Relaxed crystal structures

SO2 (Aea2), relaxed in HSE06+D3:
{"group": "Aea2", "cell": {"a": 6.007, "b": 5.884, "c": 6.154}, "sites": [["S", "4a", 0, 0, 0], ["O", "8b", 0.1389, 0.1511, 0.122]]}

(SF3)(BF4) (Pnma), relaxed in HSE06+D3:
{"group": "Pnma", "cell": {"a": 9.464, "b": 5.779, "c": 8.974}, "sites": [["S", "4c", 0.2851, 0.25, 0.1164], ["B", "4c", 0.0198, 0.25, 0.6637], ["F", "4c", 0.2266, 0.25, 0.2734], ["F", "8d", 0.1939, 0.0538, 0.0574], ["F", "4c", 0.8719, 0.25, 0.6543], ["F", "4c", 0.0771, 0.25, 0.5223], ["F", "8d", 0.065, 0.0523, 0.7414]]}

SiS2F12 (Pnnm), relaxed in HSE06+D3:
{"group": "Pnnm", "cell": {"a": 9.32, "b": 7.401, "c": 5.976}, "sites": [["Si", "2a", 0, 0, 0], ["S", "4g", 0.2417, 0.077, 0.5], ["F", "4g", 0.1762, 0.8881, 0.5], ["F", "8h", 0.348, 0.041, 0.3104], ["F", "8h", 0.0774, 0.1296, 0.2], ["F", "4g", 0.1457, 0.8637, 0]]}

(SF3)(BF4) (P213), relaxed in HSE06+D3:
{"group": "P2_13", "cell": {"a": 8.083}, "sites": [["S", "4a", 0.5376, 0.5376, 0.5376], ["B", "4a", 0.8672, 0.8672, 0.8672], ["F", "4a", -0.0354, -0.0354, -0.0354], ["F", "12b", 0.672, 0.2826, 0.4474], ["F", "12b", 0.4732, 0.7006, 0.6054]]}

(SF3)(BF4) (I-4), relaxed in HSE06+D3:
{"group": "I-4", "cell": {"a": 12.539, "c": 7.978}, "sites": [["S", "8g", 0.0666, 0.1786, 0.2241], ["B", "8g", 0.0599, 0.2038, 0.8118], ["F", "8g", 0.1195, 0.2357, 0.6783], ["F", "8g", 0.0861, 0.2629, 0.9567], ["F", "8g", 0.0788, 0.0945, 0.8485], ["F", "8g", 0.9503, 0.2144, 0.7801], ["F", "8g", 0.0491, 0.1282, 0.396], ["F", "8g", 0.1615, 0.2474, 0.2717], ["F", "8g", -0.0167, 0.2665, 0.2453]]}

(SF3)(BF4) (I-42m), relaxed in HSE06+D3:
{"group": "I-42m", "cell": {"a": 13.343, "c": 8.521}, "sites": [["S", "8i", 0.1292, 0.1292, 0.2048], ["B", "8i", 0.1251, 0.1251, 0.7678], ["F", "8i", 0.1975, 0.1975, 0.7723], ["F", "8i", 0.0966, 0.0966, 0.9209], ["F", "16j", 0.0388, 0.1601, 0.6901], ["F", "8i", 0.1543, 0.1543, 0.3736], ["F", "16j", 0.1159, 0.2366, 0.1481]]}

(SF3)(BF4) (I-42m), relaxed in r2SCANh:
{"group": "I-42m", "cell": {"a": 13.183, "c": 8.469}, "sites": [["S", "8i", 0.1279, 0.1279, 0.2042], ["B", "8i", 0.1261, 0.1261, 0.7656], ["F", "8i", 0.1993, 0.1993, 0.7754], ["F", "8i", 0.0949, 0.0949, 0.9176], ["F", "16j", 0.0399, 0.1626, 0.6858], ["F", "8i", 0.1549, 0.1549, 0.3732], ["F", "16j", 0.1141, 0.2362, 0.145]]}

(SF3)(BF4) (I23), relaxed in HSE06+D3:
{"group": "I23", "cell": {"a": 12.415}, "sites": [["S", "8c", 0.1389, 0.1389, 0.1389], ["B", "8c", 0.8558, 0.8558, 0.8558], ["F", "8c", 0.7924, 0.7924, 0.7924], ["F", "24f", 0.1985, 0.1155, 0.9514], ["F", "24f", 0.1109, 0.1556, 0.2569]]}

(SF3)(BF4) (P-3), relaxed in HSE06+D3:
{"group": "P-3", "cell": {"a": 5.67, "c": 9.561}, "sites": [["S", "2d", "2/3", "1/3", 0.2997], ["B", "2d", "1/3", "2/3", 0.1526], ["F", "2d", "1/3", "2/3", 0.0115], ["F", "6g", 0.5656, 0.6668, 0.2074], ["F", "6g", 0.7356, 0.1459, 0.3841]]}

(SF3)(BF4) (P-4), relaxed in HSE06+D3:
{"group": "P-4", "cell": {"a": 8.172, "c": 8.462}, "sites": [["S", "4h", 0.2016, 0.2176, 0.2074], ["B", "4h", 0.1902, 0.2127, 0.7603], ["F", "4h", 0.3223, 0.3144, 0.7517], ["F", "4h", 0.1593, 0.1643, 0.9177], ["F", "4h", 0.0488, 0.2911, 0.7027], ["F", "4h", 0.2171, 0.069, 0.672], ["F", "4h", 0.2425, 0.2618, 0.3767], ["F", "4h", 0.1503, 0.3887, 0.1551], ["F", "4h", 0.376, 0.2268, 0.1451]]}

SiSF8 (P-4), relaxed in HSE06+D3:
{"group": "P-4", "cell": {"a": 8.574, "c": 9.434}, "sites": [["S", "4h", 0.2022, 0.2325, 0.1624], ["Si", "4h", 0.1959, 0.2391, 0.7548], ["F", "4h", 0.1573, 0.1689, 0.9229], ["F", "4h", 0.2251, 0.3008, 0.5956], ["F", "4h", 0.3395, 0.3345, 0.8198], ["F", "4h", 0.2207, 0.0583, 0.7087], ["F", "4h", 0.021, 0.3131, 0.7582], ["F", "4h", 0.2415, 0.2797, 0.3131], ["F", "4h", 0.14, 0.3911, 0.1155], ["F", "4h", 0.3665, 0.2508, 0.1051]]}
